Relaxed structures from a DFT study of these cases:
- an O vacancy with added F near the interface of amorphous HfO2 on amorphous InGaZn4O7
- an O vacancy near the interface of amorphous HfO2 on amorphous InGaZn4O7

They can include metastable forms and reference structures, such as a clean host or a free molecule. Learned potentials proposed many of the starting structures, and made any amorphous part.

A periodic cell (FGa11Hf40In11O157Zn44, charge -1), relaxed in r2SCAN:
264
Lattice="11 0 0 0 11 0 0 0 26.5684" pbc="T T T"
O 4.361 8.547 0.108
O 10.939 7.111 0.504
O 2.91 6.431 0.645
O 9.707 9.481 0.835
In 1.463 2.47 0.858
O 6.723 8.944 0.954
Zn 0.151 10.755 1.049
Zn 7.336 7.098 1.103
O 6.167 5.536 1.332
Zn 5.896 1.745 1.44
O 1.204 4.444 1.44
Zn 2.856 8.334 1.447
O 1.839 9.918 1.508
O 5.127 10.942 1.536
In 7.978 10.465 1.602
O 10.846 1.544 2.023
Zn 4.416 6.015 1.972
Zn 10.155 7.902 2.15
Zn 3.295 0.025 2.178
O 7.801 1.403 2.323
O 2.614 1.837 2.491
O 5.405 3.201 2.597
Zn 5.516 9.125 2.56
O 8.886 4.103 2.69
Zn 6.912 4.348 2.715
Ga 9.289 2.338 2.788
O 8.424 7.241 2.762
O 4.207 7.783 2.88
Zn 1.45 5.158 3.178
O 3.432 5.401 3.591
O 0.113 6.516 3.623
O 7.03 9.948 3.602
Zn 0.97 1.834 3.729
In 3.73 3.203 3.747
O 10.242 9.182 3.893
O 3.98 10.575 4.029
In 9.028 5.718 4.119
Zn 5.776 0.242 4.402
O 1.702 3.53 4.422
O 9.961 1.873 4.525
Zn 8.22 8.738 4.518
O 7.077 4.882 4.633
Ga 3.583 7.016 4.633
O 2.18 8.361 4.572
Ga 0.392 7.965 4.747
Zn 10.151 10.934 4.751
O 1.257 0.295 5.106
O 5.016 2.063 5.054
Ga 2.731 10.029 5.194
Zn 6.369 3.357 5.493
O 8.269 7.202 5.664
O 5.045 7.383 5.699
O 10.043 4.974 5.85
Zn 1.044 4.709 5.902
Zn 9.563 3.08 6.117
Zn 6.518 6.148 6.111
O 8.889 10.36 6.111
O 2.398 6.108 6.228
O 6.002 10.845 6.392
O 0.092 7.948 6.557
Ga 1.172 1.371 6.652
O 7.77 2.411 6.722
Zn 4.677 1.309 6.799
Zn 5.347 8.975 6.767
Ga 7.692 0.491 6.942
O 0.475 3.032 6.919
O 5.326 4.501 6.876
O 3.288 9.48 6.902
In 9.456 6.605 7.329
O 2.843 1.118 7.379
Zn 10.247 9.583 7.42
Zn 3.695 5.319 7.495
Zn 1.986 7.704 7.549
O 0.028 0.38 7.702
O 7.607 5.55 7.958
In 6.542 3.679 8.434
O 6.338 8.356 8.356
O 5.207 2.02 8.54
Ga 2.665 10.486 8.486
Zn 0.646 3.912 8.731
O 10.716 5.614 8.697
O 7.684 0.275 8.754
O 3.471 6.947 8.827
O 9.405 8.4 8.759
O 1.388 9.164 8.794
O 2.611 4.18 8.883
Zn 3.308 2.393 9.259
Ga 0.228 0.971 9.455
Zn 4.644 8.376 9.505
Zn 5.767 0.539 9.648
In 6.745 6.483 9.624
O 4.192 10.274 9.606
O 2.04 0.82 9.82
O 10.673 2.643 9.822
In 7.717 9.347 9.832
O 5.333 4.925 10.023
Zn 8.259 1.389 10.415
O 7.343 3.152 10.377
Ga 10.31 5.976 10.433
In 10.961 9.004 10.377
O 10.091 10.924 10.392
In 3.289 5.572 10.451
O 8.46 6.157 10.854
O 6.069 8.016 10.875
O 4.033 2.152 11.101
O 0.584 7.149 11.06
O 6.936 10.989 11.126
Zn 5.568 3.381 11.397
O 8.978 8.886 11.508
In 3.364 0.038 11.563
Zn 8.455 4.277 11.581
O 10.449 4.605 11.663
Zn 10.741 2.67 11.817
O 1.609 9.845 11.901
O 2.309 4.662 12.067
O 3.725 6.982 12.052
Zn 2.096 8.023 12.218
O 9.017 1.694 12.253
Zn 9.335 10.716 12.264
Zn 2.646 2.702 12.441
Zn 8.387 7.391 12.566
O 4.789 9.791 12.562
Ga 5.178 7.983 12.654
O 0.967 1.874 13.016
Zn 0.61 5.498 13.016
Zn 6.453 10.786 13.032
O 5.175 4.066 13.181
O 6.629 7.078 13.407
O 3.683 0.902 13.517
O 8.208 4.147 13.487
Zn 3.508 5.093 13.614
O 6.462 1.661 13.737
Zn 1.048 10.887 13.681
O 1.356 7.191 13.791
O 10.187 10.049 13.809
Ga 8.199 2.308 13.886
Zn 6.545 5.142 13.947
O 9.572 6.685 13.971
Zn 10.73 8.198 14.338
O 2.922 3.224 14.378
O 7.359 9.648 14.37
O 10.993 4.32 14.481
Zn 4.048 10.202 14.573
Hf 4.74 2.268 14.687
O 4.633 8.248 14.697
O 2.186 9.608 14.865
O 9.332 1.437 15.036
Hf 1.052 2.737 15.169
Hf 9.353 5.152 15.336
O 3.318 5.806 15.389
O 1.076 0.795 15.488
Hf 2.488 7.634 15.484
Hf 6.661 7.944 15.491
O 7.373 5.95 15.585
Hf 8.996 10.324 15.55
O 8.096 3.619 15.974
O 4.635 0.771 16.084
O 5.218 3.817 16.057
O 10.811 9.281 16.067
O 8.549 8.36 16.307
O 7.413 0.626 16.387
O 0.876 7.036 16.466
O 2.15 3.443 16.786
O 10.709 2.914 16.859
Hf 1.432 10.375 16.872
O 5.448 6.609 16.991
O 5.945 9.196 16.957
Hf 8.841 2.012 17.097
Hf 3.6 4.796 17.144
Hf 6.707 4.815 17.25
O 2.924 8.879 17.189
O 9.652 5.737 17.298
O 9.708 0.111 17.409
Hf 10.339 7.81 17.489
Hf 5.875 0.185 17.563
O 1.788 0.92 18.085
Hf 4.571 8.04 18.106
O 7.876 3.443 18.415
O 3.128 6.38 18.402
Hf 1.044 2.666 18.452
O 5.109 4.335 18.51
O 0.38 9.478 18.51
O 7.547 6.088 18.846
O 7.617 0.611 18.945
O 4.8 9.977 18.905
F 10.013 1.988 18.974
O 8.904 8.672 18.983
O 2.575 3.918 19.143
O 5.219 1.59 19.195
Hf 9.142 4.918 19.295
O 0.453 7.076 19.338
Hf 9.386 10.64 19.424
O 0.096 4.394 19.802
O 5.607 7.57 19.824
Hf 1.843 5.735 19.996
Hf 4.33 3.276 20.055
Hf 7.694 7.671 20.237
Hf 1.089 8.834 20.295
O 0.916 1.999 20.503
Hf 7.305 1.984 20.545
O 2.481 10.363 20.478
Hf 4.438 10.982 20.529
O 8.662 3.634 20.783
O 9.054 6.332 20.924
O 2.659 7.604 20.877
O 10.904 10.383 20.933
O 9.06 1.075 21.024
O 5.97 3.498 21.139
O 3.506 1.691 21.228
O 3.587 5.081 21.199
O 8.338 9.542 21.273
O 6.234 0.456 21.413
Hf 10.29 2.672 21.472
Hf 4.693 7.321 21.635
Hf 1.736 0.727 21.815
O 4.716 9.429 21.879
O 10.96 8.069 22.019
O 1.208 5.838 22.203
O 6.733 7.946 22.151
O 5.77 5.866 22.639
Hf 10.041 6.098 22.709
Hf 9.886 9.901 22.7
Hf 6.591 9.968 22.707
O 7.521 2.326 22.782
O 10.92 1.127 22.888
O 1.672 3.185 22.896
O 1.719 9.738 22.941
O 10.27 4.021 23.01
Hf 6.469 4.028 23.084
Hf 2.867 4.653 23.072
Hf 1.614 7.717 23.276
O 3.59 7.158 23.351
O 8.204 5.394 23.564
O 8.961 7.98 23.619
O 4.538 3.481 23.655
O 8.271 10.72 23.658
O 2.39 0.986 23.808
Hf 7.056 7.052 24.092
O 5.684 0.538 24.274
Hf 0.55 2.407 24.484
O 0.056 6.742 24.481
O 6.07 8.854 24.511
O 10.761 9.667 24.635
Hf 7.713 1.417 24.662
Zn 9.126 4.027 24.825
O 2.45 5.579 24.839
Hf 4.051 1.849 24.884
O 9.547 2.04 24.989
Hf 1.829 10.385 24.955
O 7.166 3.489 25.066
O 2.166 8.372 25.16
O 5.588 6.051 25.257
Hf 3.87 7.079 25.458
O 2.359 2.874 25.599
O 10.953 4.091 25.641
Hf 9.878 8.108 25.593
O 3.623 10.986 25.796
O 8.165 7.113 25.894
O 0.797 0.833 26.033
Hf 5.517 10.137 26.089
Zn 5.899 4.355 26.323
O 7.232 0.356 26.364
O 5.05 2.581 26.428
Hf 1.062 5.609 26.358

A periodic cell (FGa11Hf40In11O157Zn44, charge +1), relaxed in r2SCAN:
264
Lattice="11 0 0 0 11 0 0 0 26.5684" pbc="T T T"
O 4.433 8.607 0.115
O 3.014 6.448 0.606
O 0.017 7.098 0.605
In 1.498 2.55 0.865
O 6.785 8.958 0.942
O 9.729 9.471 0.984
Zn 7.355 7.1 1.141
Zn 0.109 10.823 1.053
O 1.917 10.006 1.155
O 6.185 5.545 1.306
Zn 2.888 8.366 1.392
Zn 5.905 1.819 1.479
O 1.31 4.505 1.46
O 5.227 10.986 1.532
In 7.987 10.505 1.621
O 10.857 1.586 2.036
Zn 4.43 5.993 1.97
Zn 3.345 0.061 2.07
Zn 10.173 7.896 2.239
O 7.798 1.453 2.292
O 2.633 1.841 2.473
Zn 5.542 9.123 2.536
O 5.378 3.273 2.6
O 8.894 4.13 2.694
Zn 6.92 4.378 2.71
Ga 9.292 2.367 2.79
O 8.416 7.249 2.812
O 4.206 7.802 2.844
Zn 1.451 5.186 3.218
O 3.435 5.424 3.604
O 7.037 9.956 3.601
Zn 0.978 1.836 3.72
O 0.1 6.509 3.673
In 3.716 3.219 3.755
O 10.262 9.175 3.948
O 3.96 10.566 3.947
In 9.024 5.71 4.151
Zn 5.751 0.233 4.374
O 1.696 3.53 4.428
O 9.941 1.874 4.527
Zn 8.207 8.713 4.507
O 7.072 4.881 4.635
Ga 3.598 7.048 4.596
O 2.175 8.362 4.55
Zn 10.133 10.943 4.743
Ga 0.399 7.95 4.8
O 5.005 2.053 5.031
O 1.268 0.307 5.085
Ga 2.733 10.037 5.149
Zn 6.346 3.357 5.477
O 8.257 7.199 5.694
O 5.04 7.395 5.683
Zn 1.031 4.692 5.919
O 10.033 4.962 5.88
Zn 9.544 3.068 6.116
Zn 6.503 6.147 6.102
O 8.87 10.376 6.107
O 2.367 6.1 6.25
O 5.986 10.844 6.372
Ga 1.169 1.357 6.64
O 0.083 7.929 6.6
O 7.749 2.418 6.727
Zn 5.349 8.983 6.739
Zn 4.659 1.302 6.772
Ga 7.668 0.501 6.93
O 0.449 3.002 6.925
O 5.327 4.507 6.871
O 3.283 9.508 6.866
In 9.445 6.573 7.347
O 2.836 1.142 7.4
Zn 10.183 9.565 7.38
Zn 3.686 5.299 7.474
Zn 1.97 7.659 7.561
O 0.077 0.307 7.696
O 7.605 5.526 7.977
O 6.33 8.344 8.342
In 6.561 3.659 8.415
O 5.214 2.024 8.5
Ga 2.647 10.467 8.455
O 7.684 0.273 8.743
Zn 0.621 3.889 8.722
O 10.673 5.577 8.745
O 3.471 6.906 8.836
O 9.386 8.39 8.76
O 1.444 9.098 8.836
O 2.584 4.158 8.875
Zn 3.296 2.369 9.198
Ga 0.212 0.931 9.436
Zn 4.614 8.367 9.438
Zn 5.732 0.544 9.608
In 6.712 6.464 9.609
O 4.178 10.261 9.581
O 2.017 0.782 9.824
O 10.649 2.602 9.812
In 7.694 9.348 9.798
O 5.318 4.902 10.025
In 10.937 8.946 10.319
Zn 8.243 1.363 10.425
O 7.342 3.127 10.406
In 3.262 5.519 10.441
O 10.083 10.88 10.381
Ga 10.259 5.92 10.477
O 8.405 6.127 10.883
O 6.024 8.006 10.851
O 4.038 2.118 11.032
O 0.517 7.113 11.093
O 6.881 10.988 11.084
Zn 5.545 3.362 11.356
In 3.298 -0.001 11.509
O 8.918 8.869 11.506
Zn 8.387 4.27 11.638
O 10.386 4.551 11.729
Zn 10.736 2.628 11.773
O 1.561 9.798 11.925
O 2.248 4.61 12.067
O 3.682 6.892 12.098
Zn 2.041 7.959 12.192
Zn 9.386 10.633 12.238
O 9.051 1.601 12.296
Zn 2.7 2.687 12.383
Zn 8.277 7.385 12.55
Ga 5.138 7.958 12.556
O 4.67 9.746 12.577
Zn 6.338 10.798 12.925
O 0.986 1.825 12.977
Zn 0.523 5.465 13.072
O 5.104 4.027 13.159
O 3.673 0.957 13.438
O 6.511 7.03 13.411
O 8.155 4.109 13.566
Zn 3.444 5.152 13.597
Zn 1.03 10.867 13.678
O 6.501 1.637 13.751
O 1.358 7.131 13.803
Ga 8.241 2.277 13.874
O 9.537 6.644 13.868
O 10.189 9.984 13.877
Zn 6.455 5.088 13.967
O 7.122 9.595 14.248
Zn 10.701 8.127 14.317
O 2.91 3.228 14.389
Hf 4.766 2.263 14.641
O 10.915 4.275 14.642
Zn 4.035 10.274 14.572
O 4.469 8.215 14.723
O 2.155 9.74 14.897
Hf 1.097 2.687 14.984
O 9.306 1.537 15.182
Hf 9.256 5.241 15.341
Hf 8.698 10.351 15.322
O 3.083 5.771 15.435
Hf 2.546 7.731 15.437
Hf 6.47 7.848 15.498
O 0.94 0.851 15.617
O 7.247 5.897 15.599
O 4.684 0.71 15.992
O 5.091 3.774 16.031
O 8.454 8.338 16.024
O 8.175 3.745 16.235
O 0.595 8.035 16.169
O 7.428 0.516 16.404
O 10.133 10.05 16.672
O 1.828 3.283 16.811
Hf 1.23 10.277 16.86
O 5.379 6.603 17.003
O 5.841 9.132 16.966
Hf 3.373 4.616 17.087
O 9.796 6.03 17.133
O 2.84 8.767 17.231
Hf 8.663 2.028 17.251
Hf 6.588 4.737 17.36
Hf 9.998 8.05 17.421
Hf 5.787 0.097 17.578
O 1.924 0.644 18.109
O 10.259 3.502 18.053
Hf 4.451 7.936 18.181
O 10.157 1.049 18.294
O 2.969 6.207 18.296
O 7.252 2.983 18.371
Hf 0.912 2.28 18.516
O 4.884 4.307 18.48
O 0.172 9.43 18.738
O 7.568 0.49 18.797
O 7.674 5.848 18.778
O 8.586 8.647 18.775
O 4.72 9.893 18.936
O 5.08 1.504 19.155
O 2.341 3.769 19.214
Hf 9.553 5.045 19.184
O 0.384 6.892 19.38
Hf 9.282 10.589 19.459
O 5.611 7.408 19.82
Hf 4.23 3.243 20.055
Hf 1.886 5.641 20.063
Hf 7.654 7.59 20.204
Hf 7.227 2.004 20.32
Hf 1.1 8.684 20.346
O 8.682 3.594 20.389
O 0.657 1.953 20.535
Hf 4.334 10.984 20.512
O 2.797 7.566 20.592
O 10.983 4.643 20.696
O 2.378 10.312 20.699
O 9.011 1.047 20.822
O 7.684 9.794 20.835
O 9.034 6.344 20.916
O 5.935 3.447 21.089
F 10.97 10.429 21.102
O 3.376 1.703 21.189
O 3.594 4.979 21.206
O 8.941 9.132 21.222
O 6.079 0.611 21.423
Hf 10.039 2.685 21.569
Hf 4.753 7.373 21.673
Hf 1.683 0.806 21.942
O 4.72 9.449 21.852
O 0.042 8.023 22.043
O 6.795 8.007 22.183
O 1.431 5.913 22.311
Hf 10.264 5.869 22.437
O 7.884 2.514 22.634
O 5.816 5.885 22.608
Hf 6.484 10.1 22.732
O 1.752 3.133 22.909
O 10.87 1.128 22.978
Hf 6.57 4.064 22.968
Hf 2.944 4.6 23.122
Hf 10.074 9.867 23.08
O 10.337 3.926 23.173
O 1.427 9.771 23.174
O 3.627 7.357 23.356
O 8.32 10.845 23.424
O 8.338 5.494 23.456
Hf 1.602 7.686 23.48
O 4.652 3.477 23.622
O 2.433 0.941 23.883
O 8.959 8.286 23.862
Hf 7.184 7.101 24.087
O 5.767 0.584 24.215
Hf 0.557 2.465 24.524
O 0.029 6.749 24.506
O 6.072 8.884 24.507
Hf 7.812 1.461 24.612
O 2.506 5.694 24.791
Hf 4.103 1.904 24.893
O 7.22 3.531 24.945
Zn 9.165 4.145 24.879
O 10.745 9.774 25.006
O 9.576 2.085 25.096
O 5.674 6.097 25.213
Hf 1.889 10.421 25.2
O 2.185 8.385 25.299
Hf 3.991 7.15 25.446
O 2.44 2.969 25.572
O 0.013 4.125 25.712
Hf 9.887 8.078 25.749
O 3.75 0.065 25.83
O 8.216 7.006 25.947
O 0.842 0.967 26.096
Hf 5.62 10.171 26.089
O 7.384 0.318 26.264
Zn 5.979 4.399 26.258
O 5.168 2.609 26.402
Hf 1.15 5.659 26.374

A periodic cell (FGa11Hf40In11O157Zn44, net moment 1 μB), relaxed in r2SCAN:
264
Lattice="11 0 0 0 11 0 0 0 26.5684" pbc="T T T"
O 4.335 8.603 0.147
O 10.913 7.106 0.574
O 2.894 6.468 0.672
In 1.469 2.506 0.816
O 6.73 8.957 0.925
O 9.678 9.487 0.918
Zn 7.301 7.098 1.132
Zn 0.117 10.782 1.057
O 6.139 5.535 1.341
Zn 5.879 1.773 1.402
O 1.264 4.457 1.462
Zn 2.806 8.356 1.457
O 1.805 9.948 1.545
O 5.132 10.963 1.539
In 7.95 10.5 1.599
O 10.845 1.573 2.02
Zn 4.389 6.02 1.965
Zn 3.289 0.044 2.154
Zn 10.145 7.928 2.195
O 7.779 1.426 2.345
O 2.611 1.857 2.457
Zn 5.499 9.135 2.519
O 5.408 3.204 2.594
O 8.89 4.115 2.673
Zn 6.915 4.35 2.698
Ga 9.286 2.35 2.769
O 8.402 7.245 2.795
O 4.202 7.794 2.881
Zn 1.457 5.157 3.205
O 3.436 5.404 3.611
O 7.02 9.937 3.59
Zn 0.975 1.834 3.701
In 3.728 3.2 3.725
O 0.108 6.493 3.658
O 10.245 9.157 3.925
O 3.979 10.581 4.012
In 9.04 5.696 4.118
Zn 5.78 0.246 4.367
O 1.713 3.511 4.441
Zn 8.191 8.668 4.442
O 9.956 1.873 4.513
O 7.09 4.873 4.625
Ga 3.609 7.033 4.605
O 2.181 8.342 4.588
Zn 10.137 10.935 4.699
Ga 0.396 7.942 4.772
O 5.02 2.057 5.035
O 1.262 0.289 5.09
Ga 2.731 10.023 5.166
Zn 6.36 3.356 5.465
O 8.274 7.189 5.675
O 5.045 7.37 5.711
Zn 1.05 4.679 5.912
O 10.052 4.952 5.859
Zn 9.565 3.062 6.095
Zn 6.529 6.138 6.092
O 8.9 10.402 6.096
O 2.381 6.087 6.265
O 6.014 10.842 6.38
Ga 1.181 1.342 6.638
O 0.092 7.93 6.583
O 7.771 2.422 6.73
Zn 5.375 8.979 6.729
Zn 4.68 1.295 6.765
Ga 7.694 0.506 6.924
O 0.459 2.985 6.933
O 5.361 4.5 6.876
O 3.305 9.483 6.878
In 9.472 6.56 7.321
Zn 10.193 9.571 7.343
O 2.858 1.126 7.387
Zn 3.724 5.302 7.463
Zn 2.007 7.663 7.541
O 0.113 0.295 7.726
O 7.639 5.524 7.974
O 6.359 8.333 8.337
In 6.605 3.65 8.407
O 5.254 2.012 8.498
Ga 2.691 10.456 8.454
O 7.734 0.27 8.739
Zn 0.67 3.87 8.718
O 10.674 5.528 8.724
O 9.396 8.394 8.728
O 3.511 6.887 8.847
O 1.494 9.083 8.842
O 2.629 4.146 8.862
Zn 3.344 2.363 9.195
Zn 4.652 8.346 9.441
Ga 0.28 0.922 9.46
Zn 5.813 0.535 9.59
In 6.752 6.455 9.61
O 4.25 10.255 9.557
O 2.088 0.776 9.822
In 7.709 9.335 9.792
O 10.773 2.598 9.889
O 5.379 4.88 10.022
In 10.925 8.926 10.256
Zn 8.317 1.358 10.43
O 7.41 3.117 10.398
In 3.326 5.471 10.435
O 10.144 10.879 10.408
Ga 10.304 5.877 10.463
O 8.454 6.105 10.876
O 6.073 8.003 10.856
O 4.073 2.15 11.035
O 0.56 7.105 10.996
O 6.964 10.982 11.092
Zn 5.617 3.336 11.358
In 3.421 0.025 11.477
O 8.963 8.852 11.483
Zn 8.429 4.263 11.66
O 10.439 4.549 11.763
Zn 10.823 2.624 11.854
O 1.685 9.811 11.876
Zn 2.103 7.943 12.018
O 2.296 4.574 12.075
O 3.756 6.892 12.061
O 9.134 1.609 12.295
Zn 9.384 10.612 12.251
Zn 2.719 2.652 12.464
Zn 8.328 7.368 12.529
Ga 5.184 7.985 12.59
O 4.788 9.805 12.56
Zn 6.464 10.807 12.969
O 5.167 4.065 13.141
Zn 0.534 5.504 13.104
O 0.972 1.8 13.196
O 3.668 1.012 13.405
O 6.581 7.061 13.421
Zn 1.076 10.807 13.517
O 6.576 1.707 13.605
O 8.202 4.134 13.588
Zn 3.504 5.168 13.552
O 1.397 7.209 13.644
Ga 8.315 2.292 13.855
O 9.571 6.665 13.873
O 10.259 10.001 13.857
Zn 6.504 5.123 14.023
Zn 10.743 8.143 14.329
O 7.305 9.624 14.302
O 2.961 3.242 14.463
Zn 4.097 10.318 14.537
Hf 4.865 2.337 14.576
O 4.558 8.294 14.642
O 10.971 4.327 14.704
O 2.111 9.937 14.958
Hf 1.159 2.79 15.134
O 9.332 1.532 15.193
O 3.167 5.864 15.338
Hf 2.572 7.778 15.289
Hf 9.289 5.316 15.401
Hf 6.615 7.956 15.494
Hf 8.891 10.336 15.474
O 7.281 5.979 15.65
O 5.166 0.625 15.652
O 5.19 3.792 15.971
O 0.667 7.659 16.05
O 8.21 3.794 16.241
O 8.561 8.395 16.177
O 0.938 1.323 16.457
O 7.608 0.389 16.649
O 10.549 9.952 16.551
O 1.854 3.643 16.891
O 5.26 6.44 17.042
O 5.862 9.046 17.028
Hf 1.605 10.39 16.988
O 3.612 0.33 17.101
Hf 3.478 4.848 17.091
O 2.944 8.66 17.079
Hf 8.694 2.062 17.226
O 9.777 6.038 17.197
Hf 6.593 4.701 17.386
Hf 10.319 8.019 17.51
Hf 5.675 0.053 17.634
O 10.198 3.532 18.106
Hf 4.459 7.881 18.195
O 7.191 2.826 18.311
O 10.027 0.994 18.352
Hf 0.815 2.417 18.418
O 4.846 4.205 18.476
O 2.967 6.25 18.455
O 0.748 9.249 18.543
F 1.877 0.65 18.684
O 7.617 5.832 18.752
O 8.908 8.647 18.976
O 4.672 9.823 19.03
O 7.293 0.212 19.098
Hf 9.497 5.171 19.226
O 5.044 1.495 19.274
O 0.208 6.798 19.303
O 2.183 3.763 19.369
Hf 9.155 10.646 19.63
O 5.59 7.389 19.864
Hf 4.098 3.229 20.095
Hf 1.746 5.639 20.182
Hf 7.08 1.99 20.324
Hf 7.623 7.713 20.294
O 8.56 3.639 20.371
Hf 1.042 8.799 20.442
O 0.481 2.016 20.477
Hf 4.325 10.955 20.616
O 2.374 10.287 20.74
O 10.837 4.699 20.793
O 2.626 7.535 20.812
O 8.838 1.136 20.907
O 8.879 6.396 20.968
O 10.776 10.326 21.001
O 5.814 3.425 21.134
O 3.273 1.673 21.18
O 3.508 4.974 21.27
O 8.246 9.518 21.312
O 6.082 0.538 21.527
Hf 9.907 2.752 21.571
Hf 4.65 7.327 21.712
Hf 1.496 0.807 21.818
O 4.701 9.399 21.911
O 10.887 7.902 22.056
O 6.682 7.93 22.183
O 1.33 5.837 22.384
Hf 10.116 5.895 22.527
O 7.792 2.542 22.722
O 5.687 5.862 22.718
Hf 6.575 9.995 22.727
O 1.617 3.103 22.876
Hf 9.903 9.84 22.891
O 10.757 1.117 22.967
Hf 6.452 4.037 23.012
O 1.354 9.678 23.034
O 10.228 3.914 23.239
Hf 2.828 4.539 23.181
O 3.553 7.34 23.417
Hf 1.515 7.647 23.442
O 8.218 5.46 23.488
O 4.544 3.422 23.635
O 8.256 10.855 23.587
O 2.374 0.885 23.747
O 8.824 8.223 23.788
Hf 7.059 7.059 24.131
O 5.67 0.579 24.289
Hf 0.414 2.455 24.5
O 10.927 6.716 24.507
O 6.047 8.886 24.53
Hf 7.7 1.475 24.66
O 10.656 9.737 24.848
Hf 4.005 1.817 24.862
Zn 9.046 4.129 24.94
O 2.413 5.657 24.854
O 7.093 3.546 25.019
Hf 1.75 10.404 24.995
O 9.469 2.081 25.167
O 5.551 6.109 25.307
O 2.067 8.396 25.278
O 2.308 2.924 25.487
Hf 3.857 7.144 25.49
Hf 9.808 8.091 25.671
O 10.906 4.111 25.753
O 3.583 10.997 25.81
O 8.147 6.995 25.939
O 0.781 0.889 26.06
Hf 5.503 10.168 26.086
Zn 5.825 4.376 26.304
O 7.215 0.405 26.36
O 4.973 2.602 26.416
Hf 1.036 5.638 26.4
